Relaxed structures from a DFT study of a free-standing 2.14 nm diameter [100] nanowire of NiAl (Pm-3m); 88 atoms per repeat

They can include metastable forms, forms that only their symmetry keeps from distorting, and reference structures, such as a clean host or a free molecule. Many lattices were held, and may come from another functional.

A wire (44 Al and 44 Ni atoms), relaxed in PBEsol:
88
Lattice="2.8616 0 0 0 31.8 0 0 -15.9 27.5396" pbc="T F F"
Ni 0 7.95 3.897
Ni 0 5.165 3.964
Ni 0 10.735 3.964
Al 1.431 3.637 5.165
Al 1.431 6.557 5.216
Al 1.431 9.342 5.216
Al 1.431 12.263 5.165
Ni 0 2.348 6.693
Ni 0 5.128 6.697
Ni 0 7.95 6.732
Ni 0 10.772 6.697
Ni 0 13.552 6.693
Al 1.431 0.801 7.941
Al 1.431 15.099 7.941
Al 1.431 3.678 8.072
Al 1.431 6.52 8.099
Al 1.431 9.38 8.099
Al 1.431 12.222 8.072
Ni 0 -0.452 9.483
Ni 0 2.254 9.497
Ni 0 5.089 9.509
Ni 0 7.95 9.511
Ni 0 10.811 9.509
Ni 0 13.646 9.497
Ni 0 16.352 9.483
Al 1.431 -1.892 10.746
Al 1.431 17.792 10.746
Al 1.431 0.85 10.939
Al 1.431 3.672 10.921
Al 1.431 6.523 10.929
Al 1.431 9.378 10.929
Al 1.431 12.229 10.921
Al 1.431 15.05 10.94
Ni 0 -0.684 12.34
Ni 0 5.098 12.335
Ni 0 7.95 12.333
Ni 0 10.802 12.335
Ni 0 16.585 12.339
Ni 0 2.275 12.359
Ni 0 13.625 12.359
Al 1.431 -2.013 13.77
Al 1.431 0.806 13.77
Al 1.431 3.692 13.77
Al 1.431 6.529 13.77
Al 1.431 9.371 13.77
Al 1.431 12.208 13.77
Al 1.431 15.094 13.77
Al 1.431 17.913 13.77
Ni 0 -0.685 15.2
Ni 0 2.275 15.181
Ni 0 5.098 15.204
Ni 0 7.95 15.206
Ni 0 10.802 15.204
Ni 0 13.625 15.181
Ni 0 16.584 15.2
Al 1.431 0.85 16.6
Al 1.431 3.671 16.619
Al 1.431 6.522 16.611
Al 1.431 9.377 16.611
Al 1.431 12.229 16.619
Al 1.431 15.05 16.6
Al 1.431 -1.892 16.794
Al 1.431 17.792 16.793
Ni 0 2.254 18.042
Ni 0 5.089 18.031
Ni 0 7.95 18.029
Ni 0 10.811 18.031
Ni 0 13.646 18.042
Ni 0 -0.452 18.057
Ni 0 16.352 18.057
Al 1.431 6.52 19.441
Al 1.431 9.38 19.441
Al 1.431 3.678 19.468
Al 1.431 12.222 19.468
Al 1.431 0.801 19.599
Al 1.431 15.099 19.599
Ni 0 2.348 20.847
Ni 0 5.128 20.843
Ni 0 7.95 20.808
Ni 0 10.772 20.843
Ni 0 13.552 20.847
Al 1.431 6.558 22.324
Al 1.431 9.343 22.324
Al 1.431 3.637 22.374
Al 1.431 12.263 22.374
Ni 0 5.165 23.575
Ni 0 7.95 23.642
Ni 0 10.735 23.576

A wire (44 Al and 44 Ni atoms), relaxed in r2SCAN:
88
Lattice="2.8616 0 0 0 31.8 0 0 -15.9 27.5396" pbc="T F F"
Ni 0 5.195 3.948
Ni 0 7.954 3.894
Ni 0 10.702 3.948
Al 1.431 3.674 5.166
Al 1.431 6.565 5.225
Al 1.431 9.336 5.229
Al 1.431 12.225 5.167
Ni 0 2.372 6.682
Ni 0 5.15 6.705
Ni 0 7.95 6.742
Ni 0 10.75 6.708
Ni 0 13.527 6.684
Al 1.431 0.826 7.935
Al 1.431 15.074 7.937
Al 1.431 3.684 8.07
Al 1.431 6.524 8.117
Al 1.431 9.375 8.118
Al 1.431 12.216 8.072
Ni 0 -0.451 9.461
Ni 0 2.256 9.496
Ni 0 5.086 9.519
Ni 0 7.949 9.531
Ni 0 10.813 9.52
Ni 0 13.644 9.497
Ni 0 16.352 9.463
Al 1.431 -1.889 10.723
Al 1.431 17.789 10.724
Al 1.431 0.839 10.928
Al 1.431 3.66 10.925
Al 1.431 6.519 10.944
Al 1.431 9.381 10.944
Al 1.431 12.24 10.927
Al 1.431 15.061 10.93
Ni 0 -0.71 12.329
Ni 0 5.084 12.342
Ni 0 7.95 12.345
Ni 0 10.816 12.343
Ni 0 16.611 12.33
Ni 0 2.255 12.357
Ni 0 13.645 12.358
Al 1.431 -2.015 13.769
Al 1.431 0.785 13.769
Al 1.431 3.671 13.769
Al 1.431 6.521 13.77
Al 1.431 9.379 13.77
Al 1.431 12.229 13.771
Al 1.431 15.115 13.77
Al 1.431 17.915 13.771
Ni 0 -0.71 15.21
Ni 0 2.255 15.181
Ni 0 5.084 15.197
Ni 0 7.95 15.195
Ni 0 10.816 15.198
Ni 0 13.645 15.182
Ni 0 16.61 15.211
Al 1.431 0.839 16.61
Al 1.431 3.66 16.613
Al 1.431 6.519 16.596
Al 1.431 9.381 16.596
Al 1.431 12.24 16.614
Al 1.431 15.061 16.612
Al 1.431 -1.889 16.816
Al 1.431 17.789 16.817
Ni 0 2.256 18.042
Ni 0 5.087 18.019
Ni 0 7.95 18.008
Ni 0 10.814 18.021
Ni 0 13.644 18.044
Ni 0 -0.452 18.077
Ni 0 16.351 18.078
Al 1.431 6.525 19.422
Al 1.431 9.376 19.423
Al 1.431 3.684 19.467
Al 1.431 12.216 19.469
Al 1.431 0.826 19.603
Al 1.431 15.074 19.604
Ni 0 5.15 20.832
Ni 0 7.95 20.797
Ni 0 10.75 20.834
Ni 0 2.373 20.856
Ni 0 13.528 20.857
Al 1.431 6.564 22.311
Al 1.431 9.335 22.315
Al 1.431 3.675 22.373
Al 1.431 12.226 22.374
Ni 0 5.198 23.591
Ni 0 7.946 23.645
Ni 0 10.705 23.592
